Relaxed surfaces of Bi12SiO20 (I23)

Miller indices refer to the conventional cell with roughly a = 10.1 Å. A slab's termination, or an adsorbate's site, needn't be the most stable one. Unless it was free, the lattice is the bulk crystal's, which may come from another functional.

A (110) slab with OH added as an adsorbate (24 Bi, 1 H, 41 O and 2 Si atoms, net moment 1 μB), relaxed in r2SCAN with the first 34 atoms held:
68
Lattice="8.7874 0 0 -2.9291 8.2848 0 0 0 28.9007" pbc="T T F"
Bi 8.188 0.89 6.272
O 1.298 2.177 6.493
O -2.097 7.801 6.837
O 6.965 4.418 6.908
O 3.978 0.501 7.071
Bi 0.31 3.923 7.426
Bi 2.158 6.96 7.474
O 3.885 8.087 7.612
Bi 2.213 0.797 8.032
O -0.735 2.151 8.053
Bi 6.108 5.856 8.104
O 3.428 5.077 8.371
Bi 5.791 2.304 8.579
O -0.698 6.562 8.744
O 1.266 3.944 9.497
O 1.812 7.366 9.544
O 3.622 2.663 9.608
O 6.394 4.117 9.618
Si 2.929 4.155 9.607
O 6.408 1.425 10.416
Bi 0.038 6.377 10.673
Bi 3.657 7.539 10.707
Bi 0.074 2.048 10.984
O 3.273 4.889 11.04
O 2.346 0.055 11.258
O 6.562 6.183 11.487
Bi 5.961 4.208 11.729
Bi 3.678 1.444 12.056
O -0.771 3.603 12.102
O 2.306 7.669 12.308
O 8.146 0.546 12.411
O 1.744 2.482 12.421
Bi 1.989 4.553 13.058
Bi -2.228 7.535 13.343
O 3.658 3.734 14.043
O 4.686 6.6 13.982
O 3.509 0.597 14.07
O 6.599 4.618 14.276
Bi 3.02 8.038 14.375
Bi -0.961 2.802 14.607
O 0.706 3.997 14.894
O 2.142 6.306 15.093
O 0.503 0.703 15.279
Bi 4.897 4.925 15.422
Bi 2.972 1.834 15.67
Bi 0.028 6.258 15.701
O 5.052 2.345 16.01
Si 0.019 0.026 16.71
O 7.549 3.159 16.744
O 7.167 0.036 16.767
O -2.359 6.779 16.837
O 0.471 8.225 16.759
O 0.484 5.556 17.59
O 0.697 0.96 17.913
Bi 6.021 1.935 17.855
Bi 0.534 3.416 18.054
Bi 2.992 6.281 18.284
O 5.25 3.938 18.561
O 3.558 1.957 18.772
Bi 0.001 8.275 18.827
O 2.142 4.453 19.271
O 2.023 7.783 19.268
O -0.892 3.556 19.484
Bi 6.539 5.359 19.473
O 4.327 5.873 19.937
Bi 3.859 3.663 20.236
O 6.116 4.387 21.332
H 6.818 3.725 21.403

A (110) slab with OH added as an adsorbate (24 Bi, 1 H, 41 O and 2 Si atoms, net moment 1 μB), relaxed in r2SCAN with the first 34 atoms held:
68
Lattice="8.7874 0 0 -2.9291 8.2848 0 0 0 28.9007" pbc="T T F"
Bi 8.188 0.89 6.272
O 1.298 2.177 6.493
O -2.097 7.801 6.837
O 6.965 4.418 6.908
O 3.978 0.501 7.071
Bi 0.31 3.923 7.426
Bi 2.158 6.96 7.474
O 3.885 8.087 7.612
Bi 2.213 0.797 8.032
O -0.735 2.151 8.053
Bi 6.108 5.856 8.104
O 3.428 5.077 8.371
Bi 5.791 2.304 8.579
O -0.698 6.562 8.744
O 1.266 3.944 9.497
O 1.812 7.366 9.544
O 3.622 2.663 9.608
O 6.394 4.117 9.618
Si 2.929 4.155 9.607
O 6.408 1.425 10.416
Bi 0.038 6.377 10.673
Bi 3.657 7.539 10.707
Bi 0.074 2.048 10.984
O 3.273 4.889 11.04
O 2.346 0.055 11.258
O 6.562 6.183 11.487
Bi 5.961 4.208 11.729
Bi 3.678 1.444 12.056
O -0.771 3.603 12.102
O 2.306 7.669 12.308
O 8.146 0.546 12.411
O 1.744 2.482 12.421
Bi 1.989 4.553 13.058
Bi -2.228 7.535 13.343
O 3.681 3.745 13.97
O 4.688 6.632 13.98
O 3.553 0.595 14.088
O 6.587 4.655 14.323
Bi 3.058 8.118 14.325
Bi -0.953 2.932 14.755
O 0.745 4.106 14.927
O 2.218 6.389 15.133
O 0.614 0.6 15.338
Bi 4.806 4.911 15.4
Bi 2.958 1.805 15.712
Bi 0.172 6.329 15.749
O 5.104 2.403 15.947
O 3.417 0.017 16.836
Si 0.037 0.11 16.794
O 7.195 0.268 16.806
O -1.168 3.377 16.88
O 6.254 6.757 16.963
O 0.619 5.692 17.674
Bi 6.039 2.136 17.808
O 0.781 0.944 17.963
Bi 0.527 3.692 18.446
O 5.166 4.242 18.378
Bi 2.991 6.607 18.429
O 3.54 2.212 18.498
Bi 2.839 0.272 18.96
Bi 6.387 5.807 18.965
O 2.039 8.149 19.37
O 2.289 4.836 19.59
O -1.046 4.265 19.722
O 4.666 6.548 19.872
Bi 3.774 3.534 20.157
O 2.159 2.044 20.649
H 1.814 1.948 21.542

A (110) slab (24 Bi, 40 O and 2 Si atoms), relaxed in r2SCAN with the first 34 atoms held:
66
Lattice="8.7874 0 0 -2.9291 8.2848 0 0 0 28.9007" pbc="T T F"
Bi 8.188 0.89 6.272
O 1.298 2.177 6.493
O -2.097 7.801 6.837
O 6.965 4.418 6.908
O 3.978 0.501 7.071
Bi 0.31 3.923 7.426
Bi 2.158 6.96 7.474
O 3.885 8.087 7.612
Bi 2.213 0.797 8.032
O -0.735 2.151 8.053
Bi 6.108 5.856 8.104
O 3.428 5.077 8.371
Bi 5.791 2.304 8.579
O -0.698 6.562 8.744
O 1.266 3.944 9.497
O 1.812 7.366 9.544
O 3.622 2.663 9.608
O 6.394 4.117 9.618
Si 2.929 4.155 9.607
O 6.408 1.425 10.416
Bi 0.038 6.377 10.673
Bi 3.657 7.539 10.707
Bi 0.074 2.048 10.984
O 3.273 4.889 11.04
O 2.346 0.055 11.258
O 6.562 6.183 11.487
Bi 5.961 4.208 11.729
Bi 3.678 1.444 12.056
O -0.771 3.603 12.102
O 2.306 7.669 12.308
O 8.146 0.546 12.411
O 1.744 2.482 12.421
Bi 1.989 4.553 13.058
Bi -2.228 7.535 13.343
O 3.658 3.723 13.99
O 4.687 6.618 13.981
O 3.532 0.591 14.094
O 6.581 4.62 14.298
Bi 3.066 8.097 14.344
Bi -0.95 2.888 14.678
O 0.713 4.11 14.915
O 2.201 6.377 15.144
O 0.606 0.578 15.36
Bi 4.833 4.898 15.417
Bi 2.955 1.82 15.693
Bi 0.147 6.309 15.731
O 5.066 2.383 15.983
Si 0.014 0.012 16.79
O 7.166 0.179 16.776
O 7.606 3.276 16.788
O 3.418 0.028 16.86
O 6.22 6.658 16.903
O 0.574 5.678 17.66
Bi 6.097 2.092 17.816
O 0.714 0.79 18.027
Bi 0.554 3.576 18.304
O 5.207 4.172 18.351
Bi 2.941 6.496 18.376
O 3.412 2.22 18.788
Bi 2.915 0.219 18.929
Bi 6.524 5.754 18.977
O 2.071 8.056 19.341
O -1.079 3.919 19.507
O 2.201 4.767 19.566
O 4.551 6.092 19.918
Bi 3.975 3.878 20.134

A (110) slab (24 Bi, 40 O and 2 Si atoms), relaxed in HSE06+D4 with the first 34 atoms held:
66
Lattice="8.7874 0 0 -2.9291 8.2848 0 0 0 28.9007" pbc="T T F"
Bi 8.188 0.89 6.272
O 1.298 2.177 6.493
O -2.097 7.801 6.837
O 6.965 4.418 6.908
O 3.978 0.501 7.071
Bi 0.31 3.923 7.426
Bi 2.158 6.96 7.474
O 3.885 8.087 7.612
Bi 2.213 0.797 8.032
O -0.735 2.151 8.053
Bi 6.108 5.856 8.104
O 3.428 5.077 8.371
Bi 5.791 2.304 8.579
O -0.698 6.562 8.744
O 1.266 3.944 9.497
O 1.812 7.366 9.544
O 3.622 2.663 9.608
O 6.394 4.117 9.618
Si 2.929 4.155 9.607
O 6.408 1.425 10.416
Bi 0.038 6.377 10.673
Bi 3.657 7.539 10.707
Bi 0.074 2.048 10.984
O 3.273 4.889 11.04
O 2.346 0.055 11.258
O 6.562 6.183 11.487
Bi 5.961 4.208 11.729
Bi 3.678 1.444 12.056
O -0.771 3.603 12.102
O 2.306 7.669 12.308
O 8.146 0.546 12.411
O 1.744 2.482 12.421
Bi 1.989 4.553 13.058
Bi -2.228 7.535 13.343
O 3.657 3.737 13.966
O 4.697 6.618 13.97
O 3.532 0.603 14.059
O 6.573 4.592 14.258
Bi 3.079 8.084 14.306
Bi -0.939 2.876 14.598
O 0.699 4.107 14.865
O 2.194 6.383 15.093
O 0.578 0.585 15.298
Bi 4.848 4.892 15.368
Bi 0.142 6.327 15.635
Bi 2.984 1.82 15.658
O 5.07 2.337 15.927
O 7.608 3.217 16.695
Si -2.902 8.281 16.727
O 3.396 0.008 16.77
O 7.179 0.141 16.754
O 6.242 6.643 16.801
O 0.497 5.672 17.545
Bi 6.12 2.072 17.737
O 0.745 0.748 17.961
Bi 0.556 3.591 18.15
O 5.244 4.158 18.232
Bi 2.981 6.508 18.229
O 3.432 2.191 18.675
Bi 2.938 0.199 18.832
Bi 6.55 5.739 18.85
O 2.092 8.041 19.193
O -1.048 3.918 19.37
O 2.227 4.758 19.371
O 4.557 6.101 19.73
Bi 3.974 3.877 19.963

A (110) slab with OH added as an adsorbate (24 Bi, 1 H, 41 O and 2 Si atoms, net moment 1 μB), relaxed in HSE06+D4 with the first 34 atoms held:
68
Lattice="8.7874 0 0 -2.9291 8.2848 0 0 0 28.9007" pbc="T T F"
Bi 8.188 0.89 6.272
O 1.298 2.177 6.493
O -2.097 7.801 6.837
O 6.965 4.418 6.908
O 3.978 0.501 7.071
Bi 0.31 3.923 7.426
Bi 2.158 6.96 7.474
O 3.885 8.087 7.612
Bi 2.213 0.797 8.032
O -0.735 2.151 8.053
Bi 6.108 5.856 8.104
O 3.428 5.077 8.371
Bi 5.791 2.304 8.579
O -0.698 6.562 8.744
O 1.266 3.944 9.497
O 1.812 7.366 9.544
O 3.622 2.663 9.608
O 6.394 4.117 9.618
Si 2.929 4.155 9.607
O 6.408 1.425 10.416
Bi 0.038 6.377 10.673
Bi 3.657 7.539 10.707
Bi 0.074 2.048 10.984
O 3.273 4.889 11.04
O 2.346 0.055 11.258
O 6.562 6.183 11.487
Bi 5.961 4.208 11.729
Bi 3.678 1.444 12.056
O -0.771 3.603 12.102
O 2.306 7.669 12.308
O 8.146 0.546 12.411
O 1.744 2.482 12.421
Bi 1.989 4.553 13.058
Bi -2.228 7.535 13.343
O 3.679 3.756 13.943
O 4.697 6.634 13.974
O 3.543 0.596 14.052
O 6.582 4.629 14.285
Bi 3.073 8.108 14.29
Bi -0.94 2.919 14.672
O 0.735 4.098 14.886
O 2.214 6.399 15.097
O 0.58 0.617 15.272
Bi 4.819 4.902 15.348
Bi 2.974 1.797 15.67
Bi 0.168 6.34 15.65
O 5.1 2.34 15.88
Si 0.039 0.099 16.727
O 0.448 8.277 16.749
O 7.195 0.228 16.764
O -1.172 3.314 16.791
O 6.271 6.747 16.855
O 0.546 5.673 17.557
Bi 6.048 2.098 17.715
O 0.79 0.916 17.891
O 5.18 4.216 18.23
Bi 0.513 3.689 18.3
Bi 3.007 6.585 18.275
O 3.544 2.17 18.393
Bi 6.385 5.77 18.813
Bi 2.851 0.24 18.86
O 2.044 8.098 19.215
O 2.308 4.802 19.402
O -1.042 4.265 19.597
O 4.687 6.551 19.677
Bi 3.767 3.512 20.009
O 2.208 2.03 20.574
H 1.865 1.968 21.467
